Relaxed structures from a DFT study of an ordered monolayer of the carboxylic acid C13H26O2 (R-COOH → RCOO* + H*, R = dodecyl, H* on a surface anion) on bare anatase TiO2(101)

They can include metastable forms, forms that only their symmetry keeps from distorting, and reference structures, such as a clean host or a free molecule. Many lattices were held, and may come from another functional. Learned potentials proposed many of the starting structures, and made any amorphous part.

A slab (26 C, 52 H, 36 O and 16 Ti atoms), relaxed in rev-vdW-DF2 with the first 12 atoms held:
130
Lattice="1.8875 5.1237 0 -7.5501 0 0 0 0 48" pbc="T T F"
O -3.777 1.525 1
O -0.002 1.525 1
O -5.664 3.627 1.66
O -1.889 3.627 1.66
Ti -3.776 3.12 1.879
Ti -0.001 3.12 1.879
Ti -3.777 0.345 2.408
Ti -0.002 0.345 2.408
O -3.777 5.083 2.402
O -0.002 5.083 2.402
O -3.776 2.171 3.378
O -0.001 2.171 3.378
O -5.666 5.036 4.483
O -1.889 5.036 4.486
Ti -3.777 1.651 5.321
Ti -0.004 1.652 5.319
O -5.665 2.072 5.396
O -1.89 2.074 5.396
O -3.777 3.569 5.988
O -0.003 3.567 5.99
Ti -5.665 3.929 6.084
Ti -1.89 3.932 6.086
O -3.774 0.639 6.892
O -0.005 0.638 6.888
O -5.665 3.563 8.048
O -1.896 3.564 8.058
Ti -3.777 0.249 8.818
Ti -0.005 0.246 8.808
O -5.666 0.649 8.932
O -1.89 0.648 8.939
O -0.006 2.123 9.547
O -3.777 2.117 9.574
Ti -5.669 2.49 9.685
Ti -1.888 2.498 9.69
O -5.657 4.336 10.412
O -1.885 4.344 10.423
O -5.704 2.16 11.625
O -1.871 2.181 11.641
Ti -5.656 4.026 12.322
Ti -1.895 4.033 12.339
O -3.772 4.416 12.423
O 0.006 4.417 12.436
O -3.778 0.741 13.117
O 0.01 0.713 13.183
Ti -5.651 1.141 13.287
Ti -1.877 1.11 13.268
O -5.614 2.95 13.955
O -1.881 2.957 13.979
H -5.289 3.385 14.884
H -1.884 2.994 14.999
O -5.608 0.486 15.143
O -1.945 0.587 15.139
O -4.917 3.961 16.099
C -4.235 5.017 16.168
C -1.992 1.135 16.329
O -1.938 2.374 16.507
H 0.613 4.533 17.29
H -1.122 4.654 17.253
C -2.1 0.129 17.447
C -5.89 0.524 17.527
H -4.966 1.125 17.488
H -6.714 1.253 17.674
H -3.134 3.925 18.485
H -4.889 3.969 18.536
C -3.993 4.604 18.644
C -2.091 0.662 18.877
H -2.962 1.323 19.045
H -1.197 1.292 19.044
H -1.108 3.987 19.662
H 0.653 3.968 19.666
C -0.222 4.618 19.868
C -5.84 0.04 20.065
H -6.713 0.701 20.236
H -4.942 0.671 20.212
H -4.836 3.37 20.873
H -3.074 3.38 20.9
C -3.961 4.019 21.08
C -0.218 5.003 21.348
H -2.994 0.501 21.576
H -1.225 0.513 21.57
H -1.072 3.124 21.991
H 0.692 3.161 22.019
C -0.207 3.767 22.251
C -3.989 4.425 22.552
H -4.89 5.035 22.758
H -3.121 5.074 22.782
H -4.827 2.542 23.196
H -3.065 2.601 23.246
C -3.974 3.197 23.463
C -0.24 4.057 23.752
H -1.149 4.64 23.998
H 0.618 4.701 24.026
H -1.056 2.129 24.294
H 0.706 2.204 24.346
C -0.209 2.778 24.591
C -4.027 3.495 24.96
H -4.945 4.068 25.195
H -3.179 4.151 25.24
H -4.829 1.562 25.502
H -3.066 1.654 25.561
C -3.988 2.219 25.802
C -0.266 3.012 26.102
H -1.186 3.573 26.354
H 0.578 3.66 26.407
H -1.065 1.061 26.589
H -6.853 1.154 26.651
C -0.225 1.711 26.906
C -4.052 2.457 27.31
H -4.974 3.019 27.556
H -3.21 3.108 27.616
H -4.858 0.513 27.81
H -3.095 0.598 27.868
C -4.015 1.161 28.121
C -0.289 1.913 28.42
H -1.212 2.465 28.68
H 0.551 2.559 28.741
H -6.88 0.044 28.925
H 0.797 5.085 28.887
C -0.244 0.599 29.204
C -4.076 1.377 29.633
H -4.986 1.954 29.881
H -3.224 2.011 29.943
H -3.037 4.56 30.158
H -1.26 4.612 30.213
C -4.061 0.069 30.424
C -0.285 0.794 30.719
H -1.204 1.318 31.029
H -6.979 1.395 31.065
H 1.634 4.954 31.253
H -4.101 0.248 31.51

A slab (26 C, 52 H, 36 O and 16 Ti atoms), relaxed in rev-vdW-DF2 with the first 12 atoms held:
130
Lattice="1.8875 5.1237 0 -7.5501 0 0 0 0 48" pbc="T T F"
O -3.777 1.525 1
O -0.002 1.525 1
O -5.664 3.627 1.66
O -1.889 3.627 1.66
Ti -3.776 3.12 1.879
Ti -0.001 3.12 1.879
Ti -3.777 0.345 2.408
Ti -0.002 0.345 2.408
O -3.777 5.083 2.402
O -0.002 5.083 2.402
O -3.776 2.171 3.378
O -0.001 2.171 3.378
O -5.667 5.033 4.483
O -1.889 5.036 4.475
Ti 0 1.645 5.332
Ti -3.781 1.659 5.319
O -5.666 2.067 5.399
O -1.89 2.072 5.387
O -3.78 3.568 5.972
O -0.002 3.564 5.99
Ti -5.666 3.938 6.081
Ti -1.888 3.93 6.057
O -3.771 0.634 6.883
O -0.007 0.629 6.892
O -1.917 3.546 8.024
O -5.649 3.552 8.051
Ti -3.789 0.244 8.799
Ti 0.005 0.217 8.849
O -5.664 0.632 8.931
O -1.893 0.614 8.931
O -0.004 2.117 9.495
O -3.782 2.093 9.571
Ti -1.886 2.472 9.619
Ti -5.67 2.498 9.678
O -5.647 4.319 10.445
O -1.891 4.299 10.383
O -5.771 2.118 11.601
O -1.819 2.146 11.585
Ti -1.886 4.028 12.279
Ti -5.652 3.954 12.445
O -3.77 4.303 12.526
O 0.009 4.402 12.476
O -3.787 0.799 12.721
Ti -5.669 1.136 13.222
Ti -1.942 1.11 13.16
O 0.003 0.647 13.323
O -1.758 2.92 13.938
O -5.729 2.859 13.958
H -1.242 3.016 14.797
O -2.632 0.669 15.045
O -4.91 0.596 15.065
H -5.917 3.239 15.416
C -3.768 0.641 15.64
O -0.603 2.873 16.333
O -5.927 3.339 16.446
C 0.441 3.062 16.973
C -3.754 0.709 17.147
H -3.909 1.782 17.382
H -5.827 0.182 17.512
H -2.739 0.454 17.49
H -2.826 3.937 17.521
C -2.936 4.989 17.844
C 0.478 3.012 18.482
H -0.425 1.067 18.716
H -1.575 2.405 18.801
H -6.054 2.73 18.796
H 0.329 4.049 18.841
C -0.564 2.091 19.111
C -2.815 5.078 19.367
H -4.82 1.009 19.689
H -1.79 4.789 19.671
H -3.72 3.158 19.772
H -4.848 4.517 19.851
C -3.82 4.206 20.118
C -0.444 2.09 20.633
H 0.583 1.791 20.919
H -1.316 0.141 20.986
H -0.568 3.126 21.007
H -2.476 1.474 21.068
C -1.445 1.182 21.343
C -3.653 4.252 21.638
H -2.618 3.96 21.901
H -5.656 0.173 21.989
H -4.519 2.311 22.043
H -5.674 3.645 22.131
C -4.638 3.356 22.391
C -1.286 1.22 22.863
H -0.247 0.943 23.127
H -1.417 2.263 23.215
H -0.234 4.39 23.271
H -3.297 0.584 23.355
C -2.256 0.311 23.615
C -4.462 3.407 23.909
H -3.42 3.135 24.166
H -5.285 1.45 24.332
H -4.595 4.45 24.258
H -6.468 2.761 24.415
C -5.424 2.495 24.673
C -2.073 0.375 25.131
H -1.026 0.118 25.383
H -2.218 1.42 25.471
H -0.981 3.536 25.574
H -2.18 4.833 25.652
C -1.132 4.582 25.906
C -5.241 2.561 26.189
H -4.193 2.31 26.442
H -5.391 3.605 26.529
H -6.027 0.594 26.633
H 0.318 1.885 26.714
C -6.182 1.639 26.966
C -0.94 4.667 27.42
H -2.99 0.589 27.748
H 0.113 4.434 27.668
H -1.685 2.693 27.896
H -2.917 3.959 27.946
C -1.864 3.741 28.21
C -5.99 1.72 28.481
H -4.936 1.493 28.724
H -6.159 2.762 28.813
H -4.852 4.854 28.964
H -0.421 1.008 29.056
C -6.912 0.779 29.256
C -1.687 3.853 29.725
H -0.63 3.657 29.984
H -1.887 4.895 30.036
H -2.389 1.852 30.242
H -6.751 0.855 30.344
H -3.656 3.1 30.292
C -2.593 2.903 30.508
H -2.447 3.005 31.594

A slab (26 C, 52 H, 36 O and 16 Ti atoms), relaxed in rev-vdW-DF2 with the first 12 atoms held:
130
Lattice="1.8875 5.1237 0 -7.5501 0 0 0 0 48" pbc="T T F"
O -3.777 1.525 1
O -0.002 1.525 1
O -5.664 3.627 1.66
O -1.889 3.627 1.66
Ti -3.776 3.12 1.879
Ti -0.001 3.12 1.879
Ti -3.777 0.345 2.408
Ti -0.002 0.345 2.408
O -3.777 5.083 2.402
O -0.002 5.083 2.402
O -3.776 2.171 3.378
O -0.001 2.171 3.378
O -5.664 5.036 4.479
O -1.891 5.035 4.481
Ti -3.778 1.653 5.321
Ti 0 1.656 5.332
O -5.663 2.072 5.394
O -1.89 2.072 5.394
O -3.777 3.568 5.987
O -0.001 3.567 5.982
Ti -5.663 3.944 6.065
Ti -1.89 3.931 6.074
O -3.772 0.631 6.888
O -0.003 0.633 6.89
O -1.886 3.549 8.045
O -5.671 3.552 8.036
Ti -3.778 0.235 8.811
Ti 0.002 0.23 8.849
O -5.661 0.627 8.926
O -1.889 0.631 8.936
O -3.776 2.111 9.53
O -0.001 2.103 9.561
Ti -5.66 2.505 9.63
Ti -1.889 2.48 9.666
O -5.662 4.306 10.418
O -1.874 4.317 10.416
O -5.641 2.114 11.581
O -1.925 2.128 11.625
Ti -1.886 3.998 12.327
Ti -5.649 3.959 12.419
O -3.767 4.357 12.433
O 0.009 4.381 12.441
O 0.011 0.7 13.13
O -3.77 0.677 13.191
Ti -5.657 1.142 13.163
Ti -1.873 1.095 13.253
O -5.659 2.867 13.954
O -1.834 2.908 13.959
H -1.493 3.311 14.862
O -5.72 0.387 15.147
O -1.81 0.477 15.144
H -5.602 2.667 15.449
O -1.048 3.919 16.14
C -0.383 4.988 16.177
C -5.691 0.942 16.269
O -5.601 2.247 16.414
H -1.072 1.112 17.45
H -3.011 4.49 17.371
H -4.753 4.568 17.378
C -5.74 0.076 17.492
C -1.993 0.51 17.526
H -2.808 1.246 17.69
H 0.806 3.948 18.515
H -0.947 3.964 18.587
C -0.061 4.619 18.666
C -5.708 0.727 18.872
H -6.583 1.39 19.007
H -4.815 1.371 18.976
H -4.694 4.102 19.789
H -2.932 4.102 19.77
C -3.811 4.754 19.941
C -1.893 0.097 20.068
H -1 0.742 20.181
H -2.768 0.759 20.228
H -0.864 3.454 20.958
H 0.898 3.477 20.962
C 0.009 4.117 21.125
C -5.684 0.104 21.394
H -6.573 0.732 21.596
H -4.803 0.752 21.572
H -4.641 3.386 22.14
H -2.879 3.419 22.14
C -3.772 4.038 22.357
C -0.004 4.589 22.578
H -2.786 0.091 22.762
H -1.017 0.117 22.771
H -0.855 2.749 23.323
H 0.908 2.789 23.346
C 0.009 3.406 23.546
C -3.782 4.391 23.845
H -4.678 4.999 24.078
H -2.909 5.03 24.085
H -4.632 2.503 24.463
H -2.868 2.538 24.487
C -3.766 3.141 24.728
C -0.018 3.778 25.027
H -0.92 4.383 25.244
H 0.847 4.427 25.265
H -6.645 1.944 25.7
H -0.859 1.894 25.672
C 0.002 2.543 25.928
C -3.795 3.419 26.231
H -4.697 4.012 26.48
H -2.93 4.052 26.51
H -4.644 1.506 26.778
H -2.879 1.546 26.813
C -3.781 2.138 27.067
C -0.032 2.852 27.424
H -0.935 3.448 27.658
H 0.832 3.494 27.688
H -6.663 0.995 28.046
H -0.878 0.953 28.019
C -0.014 1.591 28.289
C -3.817 2.378 28.576
H -4.719 2.966 28.834
H -2.954 3.006 28.87
H -4.671 0.463 29.103
H -2.907 0.495 29.12
C -3.803 1.084 29.393
C -0.043 1.871 29.792
H -0.936 2.479 30.031
H 0.827 2.497 30.062
H -4.811 5.11 30.433
H 0.961 5.096 30.408
C -0.045 0.596 30.635
C -3.821 1.321 30.903
H -4.721 1.88 31.207
H -2.944 1.907 31.223
H -3.811 0.373 31.463
H -0.062 0.819 31.713

A slab (26 C, 52 H, 52 O and 24 Ti atoms), relaxed in rev-vdW-DF2 with the first 18 atoms held:
154
Lattice="-9.4376 5.1237 0 -1.8875 -5.1237 0 0 0 48" pbc="T T F"
O -1.889 -3.598 1
O -7.552 1.525 1
O -3.777 1.525 1
O -7.552 -1.496 1.66
O -3.777 -1.496 1.66
O -9.44 3.627 1.66
Ti -5.664 -2.004 1.879
Ti -1.889 -2.004 1.879
Ti -7.551 3.12 1.879
Ti -1.89 -4.779 2.408
O -9.439 -0.04 2.402
O -5.664 -0.04 2.402
O -1.889 -0.04 2.402
Ti -7.552 0.345 2.408
Ti -3.777 0.345 2.408
O -5.664 -2.953 3.378
O -1.889 -2.953 3.378
O -7.552 2.171 3.378
O -7.549 -0.093 4.484
O -3.778 -0.091 4.483
O -9.437 5.035 4.474
Ti -1.889 -3.477 5.322
Ti -7.55 1.652 5.323
Ti -3.775 1.652 5.323
O -3.778 -3.054 5.397
O -9.437 2.066 5.393
O -5.663 2.071 5.393
O -5.663 -1.561 5.991
O -1.891 -1.558 5.975
O -7.548 3.563 5.985
Ti -7.551 -1.192 6.075
Ti -3.775 -1.191 6.077
Ti -9.442 3.928 6.071
O -1.892 -4.493 6.884
O -7.542 0.628 6.892
O -3.783 0.635 6.891
O -9.445 3.543 8.015
O -7.541 -1.575 8.063
O -3.771 -1.563 8.054
Ti -1.888 -4.906 8.82
Ti -7.549 0.232 8.817
Ti -3.773 0.245 8.822
O -9.437 0.601 8.925
O -1.892 0.645 8.928
O -5.66 0.632 8.952
O -1.886 -3.028 9.547
O -7.545 2.111 9.502
O -5.667 -3.009 9.57
Ti -9.439 2.474 9.643
Ti -3.769 -2.634 9.667
Ti -5.666 2.483 9.68
O -7.538 -0.799 10.446
O -3.778 -0.779 10.43
O -9.464 4.281 10.382
O -3.779 -2.945 11.599
O -9.349 2.097 11.559
O -5.734 2.133 11.661
Ti -7.597 -1.113 12.348
Ti -3.766 -1.075 12.349
Ti -9.405 3.916 12.341
O -9.43 -0.829 12.5
O -1.89 -0.775 12.497
O -5.677 -0.701 12.481
O -1.871 -4.364 12.729
Ti -3.693 -4.016 13.166
O -3.743 0.71 13.18
O -7.598 0.675 13.291
Ti -5.691 1.078 13.268
Ti -9.501 1.187 13.262
O -9.484 2.88 13.911
O -3.883 -2.216 13.958
O -5.581 2.907 14.007
H -4.487 -1.934 14.743
H -6.859 -2.079 14.779
O -1.159 0.578 15
O -10.222 0.446 15.085
O -5.606 0.577 15.217
C -1.951 -4.991 15.504
O -5.554 -1.583 15.83
H -1.916 -1.881 15.926
C -5.93 -0.384 16.005
H -8.91 3.493 16.506
C -9.637 4.308 16.673
C -1.622 -1.348 16.847
H -8.244 -1.646 16.933
H -2.317 -0.494 16.936
H -7.493 0.769 16.872
C -6.816 -0.046 17.183
H -3.588 -3.233 17.311
H -9.297 4.847 17.578
C -7.594 -1.242 17.733
H -6.888 -2.051 17.99
H -6.159 0.387 17.965
H -10.577 1.973 17.956
C -1.797 -2.263 18.057
C -3.253 -2.705 18.224
H -3.894 -1.804 18.288
H -9.141 -0.061 18.688
H -3.414 0.602 18.687
H -7.987 2.636 18.695
H -1.462 -1.741 18.975
C -8.443 -0.881 18.951
H -2.871 -4.491 19.394
C -3.504 -3.583 19.449
C -7.349 3.055 19.498
C -3.08 1.122 19.607
H -5.599 -3.094 19.688
H -7.793 -0.475 19.75
H -6.647 2.245 19.776
H -5.112 -0.758 20.1
H -3.177 -3.046 20.362
H -8.918 4.222 20.425
H -9.666 1.816 20.452
H -2.681 -0.674 20.743
C -8.219 3.408 20.703
C -3.321 0.227 20.821
C -4.777 -0.207 21.001
H -5.423 0.691 21.068
C -9.019 2.225 21.251
H -8.325 1.405 21.524
H -7.582 3.825 21.506
H -6.778 -2.097 21.566
H -2.985 0.756 21.735
H -1.955 -4.052 22.192
H -4.334 -1.97 22.173
H -1.104 -1.688 22.194
C -4.988 -1.078 22.24
C -6.433 -1.529 22.452
H -7.092 -0.64 22.52
C -9.876 2.592 22.462
C -10.723 1.437 22.996
H -4.647 -0.522 23.135
H -6.538 1.706 23.075
H -10.067 0.582 23.252
H -9.223 2.972 23.271
H -4.059 1.854 23.633
C -6.608 -2.386 23.706
H -1.871 0.461 23.857
C -6.161 2.283 23.936
H -2.708 -2.39 23.982
H -6.833 3.148 24.073
C -2.12 -3.299 24.217
H -6.255 -1.815 24.585
C -3.071 -4.4 24.686
H -6.249 1.646 24.831
H -0.61 -0.199 24.901
H -1.444 -3.015 25.046
H -3.749 -0.124 25.484
H -4.402 -3.052 25.725
C -3.891 -4.013 25.918
C -3.033 0.05 26.307
H -2.548 -0.914 26.528
H -3.206 -3.828 26.766
H -3.61 0.349 27.195

A slab (26 C, 52 H, 52 O and 24 Ti atoms), relaxed in rev-vdW-DF2 with the first 18 atoms held:
154
Lattice="-5.6626 -5.1237 0 5.6626 -5.1237 0 0 0 48" pbc="T T F"
O -0.002 -8.722 1
O -1.889 -3.598 1
O 1.886 -3.598 1
O -1.889 -6.62 1.66
O 1.886 -6.62 1.66
O -0.002 -1.496 1.66
Ti -0.001 -7.128 1.878
Ti -1.889 -2.004 1.878
Ti 1.886 -2.004 1.878
Ti -0.002 -9.903 2.408
O -3.777 -5.164 2.402
O -0.002 -5.164 2.402
O 3.773 -5.164 2.402
Ti -1.89 -4.779 2.408
Ti 1.885 -4.779 2.408
O -0.001 -8.077 3.378
O -1.889 -2.953 3.378
O 1.886 -2.953 3.378
O -1.888 -5.21 4.481
O 1.888 -5.211 4.484
O -0.001 -0.087 4.481
Ti 0.003 -8.595 5.329
Ti -1.886 -3.464 5.315
Ti 1.883 -3.467 5.321
O -1.889 -8.172 5.393
O 1.889 -8.17 5.393
O -0.002 -3.047 5.392
O -3.777 -6.678 5.988
O 0.002 -6.679 5.989
O 3.774 -6.677 5.987
Ti -1.888 -6.319 6.07
Ti 1.887 -6.309 6.076
Ti -0.001 -1.178 6.078
O 0.004 -9.61 6.889
O -1.89 -4.48 6.888
O 1.881 -4.483 6.89
O -1.883 -6.686 8.035
O -0.005 -1.563 8.047
O 1.894 -6.682 8.056
Ti 0.009 -10.017 8.85
Ti -1.885 -4.871 8.794
Ti 1.877 -4.876 8.82
O -3.766 -4.469 8.932
O -0.01 -4.479 8.937
O 3.773 -4.503 8.936
O -0.001 -8.126 9.516
O 1.891 -3.006 9.527
Ti -1.886 -7.78 9.646
O -1.89 -3.006 9.59
Ti 1.886 -7.744 9.671
Ti -0.002 -2.606 9.672
O -1.917 -5.949 10.39
O 1.863 -5.897 10.436
O 0.029 -0.785 10.43
O -1.846 -8.122 11.618
O 1.787 -8.067 11.615
O 0.078 -2.965 11.594
Ti -1.89 -6.232 12.267
Ti 1.837 -6.194 12.357
O 3.784 -5.812 12.424
Ti 0.015 -1.171 12.443
O -3.775 -5.864 12.534
O -0.031 -5.945 12.543
O -1.885 -4.311 12.702
O 1.834 -4.429 13.221
Ti 3.84 -4.055 13.243
Ti -3.701 -3.975 13.191
Ti -0.041 -3.939 13.239
O 0.038 -9.505 13.255
O -2.041 -7.308 13.989
O 1.997 -7.319 13.966
O -0.012 -2.237 13.953
H -2.831 -7.109 14.531
H 2.293 -6.916 14.9
O 3.764 -4.699 15.093
O -0.77 -4.566 15.056
O -3.04 -4.532 15.087
C -1.891 -4.464 15.659
O 2.674 -6.332 16.186
C 3.32 -5.249 16.167
H -1.035 -7.916 16.654
H -0.57 -2.515 16.781
C -1.847 -4.209 17.149
H 0.03 -9.191 17.239
H 0.287 -3.933 17.381
H -2.793 -3.718 17.429
C -0.911 -8.655 17.466
C 3.58 -4.515 17.464
C -0.636 -3.341 17.512
H -1.813 -5.183 17.675
H 2.64 -3.972 17.689
H 0.344 -6.233 18.15
H 3.682 -5.266 18.265
H 0.472 -1.015 18.362
C -0.807 -7.95 18.819
H 1.322 -7.542 18.797
C -0.687 -2.752 18.919
H -1.747 -7.392 19.007
C 0.375 -6.991 18.955
H 1.434 -2.333 19.034
H -1.646 -2.216 19.058
C 0.477 -1.787 19.157
H -0.75 -8.707 19.625
H 1.548 -4.573 19.733
H -0.674 -3.556 19.68
H -4.057 -4.491 19.909
C 0.401 -6.308 20.324
H 2.524 -5.894 20.382
H -0.551 -5.759 20.474
C 1.571 -5.347 20.522
C 0.466 -1.104 20.523
H -3.074 -5.802 20.572
C -4.03 -5.256 20.709
H -0.49 -0.559 20.654
H 0.425 -7.081 21.118
H 2.726 -2.934 21.3
H 0.489 -1.868 21.323
H -2.876 -2.832 21.472
C 1.575 -4.671 21.893
H 3.699 -4.256 21.951
H 0.622 -4.123 22.033
C -4.025 -4.567 22.073
H -1.901 -4.154 22.122
C 2.746 -3.708 22.092
H 0.685 -9.141 22.207
C -2.853 -3.604 22.265
H 1.596 -5.444 22.685
H -1.751 -6.421 22.877
H -4.005 -5.333 22.871
H 3.968 -6.31 23.051
H -0.783 -7.753 23.513
C 2.753 -3.031 23.462
C -2.843 -2.927 23.636
H 1.804 -2.477 23.601
C -1.732 -7.201 23.663
H -0.718 -2.521 23.671
H 1.87 -7.499 23.776
C -1.666 -1.971 23.832
H 2.768 -3.805 24.254
H -2.823 -3.7 24.427
H -0.506 -4.812 24.456
H -0.451 -9.822 24.63
C -1.713 -6.535 25.039
C 4.027 -6.438 25.212
H 0.43 -6.146 25.164
H -2.657 -5.977 25.184
C -0.523 -5.595 25.232
H 0.507 -0.914 25.297
H 3.082 -5.886 25.373
C 5.215 -5.493 25.394
H -1.7 -7.318 25.821
H -1.608 -2.102 25.988
H -0.551 -5.096 26.213
H 5.206 -5.01 26.384

A slab (26 C, 52 H, 52 O and 24 Ti atoms), relaxed in rev-vdW-DF2 with the first 18 atoms held:
154
Lattice="-9.4376 5.1237 0 -1.8875 -5.1237 0 0 0 48" pbc="T T F"
O -1.889 -3.598 1
O -7.552 1.525 1
O -3.777 1.525 1
O -7.552 -1.496 1.66
O -3.777 -1.496 1.66
O -9.44 3.627 1.66
Ti -5.664 -2.004 1.878
Ti -1.889 -2.004 1.878
Ti -7.551 3.12 1.878
Ti -1.89 -4.779 2.408
O -9.439 -0.04 2.402
O -5.664 -0.04 2.402
O -1.889 -0.04 2.402
Ti -7.552 0.345 2.408
Ti -3.777 0.345 2.408
O -5.664 -2.953 3.378
O -1.889 -2.953 3.378
O -7.552 2.171 3.378
O -7.553 -0.093 4.486
O -3.775 -0.088 4.467
O -9.436 5.029 4.483
Ti -1.882 -3.495 5.327
Ti -7.555 1.643 5.321
Ti -3.778 1.672 5.326
O -3.774 -3.057 5.387
O -9.437 2.059 5.403
O -5.667 2.066 5.397
O -5.664 -1.563 5.98
O -1.887 -1.56 5.982
Ti -3.764 -1.185 6.021
O -7.551 3.562 5.985
Ti -7.56 -1.198 6.086
Ti -9.44 3.925 6.097
O -1.888 -4.502 6.895
O -7.55 0.626 6.898
O -3.784 0.628 6.878
O -3.778 -1.573 8.004
O -9.423 3.534 8.05
O -7.557 -1.587 8.054
Ti -1.875 -4.946 8.842
Ti -7.565 0.215 8.819
Ti -3.785 0.254 8.81
O -9.439 0.608 8.946
O -1.888 0.611 8.91
O -5.671 0.61 8.951
O -5.661 -3.027 9.512
O -1.888 -3.023 9.509
Ti -3.753 -2.636 9.53
O -7.553 2.084 9.589
Ti -9.447 2.464 9.729
Ti -5.673 2.464 9.694
O -7.581 -0.829 10.428
O -3.776 -0.831 10.397
O -9.45 4.289 10.439
O -3.758 -3.025 11.519
O -9.507 2.072 11.625
O -5.588 2.116 11.635
Ti -7.617 -1.125 12.343
Ti -3.816 -1.107 12.323
O -5.673 -0.754 12.42
O -1.907 -0.773 12.429
Ti -9.448 3.885 12.434
O -9.47 -0.806 12.462
Ti -3.765 -3.996 13.005
O -7.566 0.708 13.106
O -3.753 0.633 13.218
O -1.947 -4.469 13.276
Ti -5.702 1.085 13.273
Ti -9.486 1.133 13.388
O -3.843 -2.316 13.93
O -9.482 2.853 13.98
O -5.724 2.896 13.99
H -6.303 3.134 14.846
H -4.083 -1.804 14.859
O -9.407 0.292 15.135
O -5.691 0.362 15.085
C -9.761 -0.692 15.91
O -7.237 3.352 15.961
O -4.36 -1.163 16.071
C -5.193 -0.215 16.127
H -2.157 -4.821 16.3
H -0.87 -2.133 16.394
C -9.054 4.698 16.811
H -7.223 -1.321 17.231
H -6.327 1.15 17.304
C -9.846 3.475 17.272
C -5.733 0.236 17.459
H -10.532 0.116 17.688
H -9.157 2.731 17.712
H -2.136 -0.477 17.845
H -2.899 -2.833 17.908
C -6.613 -0.889 18.042
H -4.894 0.466 18.14
C -1.479 -1.25 18.29
H -5.967 -1.704 18.413
C -2.347 -2.412 18.769
H -8.156 0.441 18.759
H -7.145 3.197 18.753
C -7.553 -0.406 19.144
H -1.699 -3.224 19.158
H -0.991 -0.772 19.163
H -3.968 -1.172 19.479
H -2.914 1.574 19.459
C -8.487 -1.517 19.625
C -3.341 -2.002 19.856
H -6.973 0 19.996
H -5.998 2.768 20.024
C -4.242 -3.143 20.326
H -10.093 -0.223 20.29
H -9.082 2.535 20.275
H -3.617 -3.98 20.696
H -2.789 -1.59 20.723
C -7.601 4.059 20.686
H -4.822 0.874 21.008
H -5.838 -1.876 21.055
C -8.531 2.937 21.147
C -5.226 -2.724 21.418
H -7.924 2.094 21.531
H -8.944 -0.654 21.559
H -1.548 -3.308 21.846
H -0.712 -0.921 21.83
C -4.26 1.27 21.879
H -3.648 0.423 22.247
C -9.527 3.373 22.22
H -4.663 -2.334 22.287
H -6.753 0.193 22.578
H -5.854 2.544 22.598
C -10.432 2.24 22.706
C -5.243 1.698 22.968
H -9.807 1.415 23.097
H -8.976 3.795 23.084
H -2.628 -1.636 23.381
C -6.165 0.573 23.438
H -3.393 -4.059 23.455
C -1.985 -2.445 23.783
H -5.554 -0.285 23.782
H -4.679 2.093 23.834
H -8.655 -0.507 24.167
H -7.718 1.859 24.217
C -2.867 -3.58 24.304
H -1.43 -1.994 24.629
C -7.118 0.994 24.557
H -2.225 -4.369 24.743
H -4.537 -2.344 24.895
C -8.045 -0.135 25.008
H -3.41 0.353 25.039
C -3.894 -3.126 25.342
H -7.468 -0.991 25.396
H -6.526 1.356 25.418
H -8.734 0.195 25.801
C -2.875 0.853 25.864
H -3.371 -2.64 26.186
H -2.261 0.088 26.367
H -3.628 1.207 26.586

A slab (13 C, 26 H, 34 O and 16 Ti atoms), relaxed in rev-vdW-DF2 with the first 12 atoms held:
89
Lattice="1.8875 5.1237 0 -7.5501 0 0 0 0 48" pbc="T T F"
O -3.777 1.525 1
O -0.002 1.525 1
O -5.664 3.627 1.66
O -1.889 3.627 1.66
Ti -3.776 3.12 1.878
Ti -0.001 3.12 1.878
Ti -3.777 0.345 2.408
Ti -0.002 0.345 2.408
O -3.777 5.083 2.402
O -0.002 5.083 2.402
O -3.776 2.171 3.378
O -0.001 2.171 3.378
O -5.661 5.037 4.478
O -1.892 5.033 4.486
Ti -3.773 1.646 5.336
Ti -0.008 1.662 5.313
O -5.665 2.075 5.389
O -1.889 2.07 5.399
O -3.775 3.565 6.002
O -0.004 3.57 5.974
Ti -5.663 3.926 6.064
Ti -1.89 3.945 6.087
O -3.781 0.63 6.894
O -0.004 0.642 6.885
O -5.692 3.554 8.027
O -1.857 3.559 8.066
Ti -0.022 0.263 8.785
Ti -3.767 0.216 8.866
O -5.671 0.626 8.929
O -1.889 0.641 8.947
O -3.773 2.129 9.483
O -0.005 2.096 9.607
Ti -5.651 2.469 9.624
Ti -1.895 2.517 9.702
O -5.684 4.306 10.374
O -1.903 4.333 10.46
O -2.024 2.144 11.632
O -5.507 2.155 11.598
Ti -5.715 4.069 12.24
Ti -1.898 3.941 12.505
O -0.026 4.348 12.485
O -3.794 4.369 12.56
O -0.012 0.819 12.716
Ti -5.69 1.106 13.159
Ti -1.886 1.177 13.27
O -3.786 0.696 13.362
O -5.81 2.964 13.949
O -1.831 2.86 14.003
H 0.944 3.107 14.502
O -6.376 0.632 15.043
O -1.093 0.433 15.058
C 0.071 0.218 15.549
H -4.359 2.959 15.864
C -4.367 3.497 16.826
C -5.504 4.531 16.818
H -3.391 4.005 16.904
H -3.626 0.806 16.987
H 1.069 4.046 16.973
H -7.262 0.12 17.657
H -5.576 2.074 17.908
C -3.55 1.344 17.951
H -2.518 1.744 17.996
C -4.553 2.497 17.966
H -1.038 3.746 18.171
H -4.499 3.023 18.941
H -4.827 0.005 19.071
C -3.782 0.373 19.109
C -0.944 4.302 19.126
H 0.101 4.664 19.167
H -0.403 1.569 19.372
H -3.693 0.921 20.069
C -0.265 2.14 20.313
H 0.789 2.478 20.307
H -2.245 3.011 20.278
C -1.193 3.354 20.299
H -5.431 4.523 20.572
H -1.075 3.913 21.249
H -6.079 0.297 21.457
H -1.552 0.892 21.527
C -0.492 1.212 21.507
C -5.251 5.102 21.5
H -4.724 2.356 21.779
H -0.328 1.779 22.444
C -4.547 2.959 22.686
H -3.483 3.251 22.684
C -5.454 4.189 22.709
H 1.038 3.872 22.752
H -4.717 2.31 23.559
H -5.272 4.769 23.633
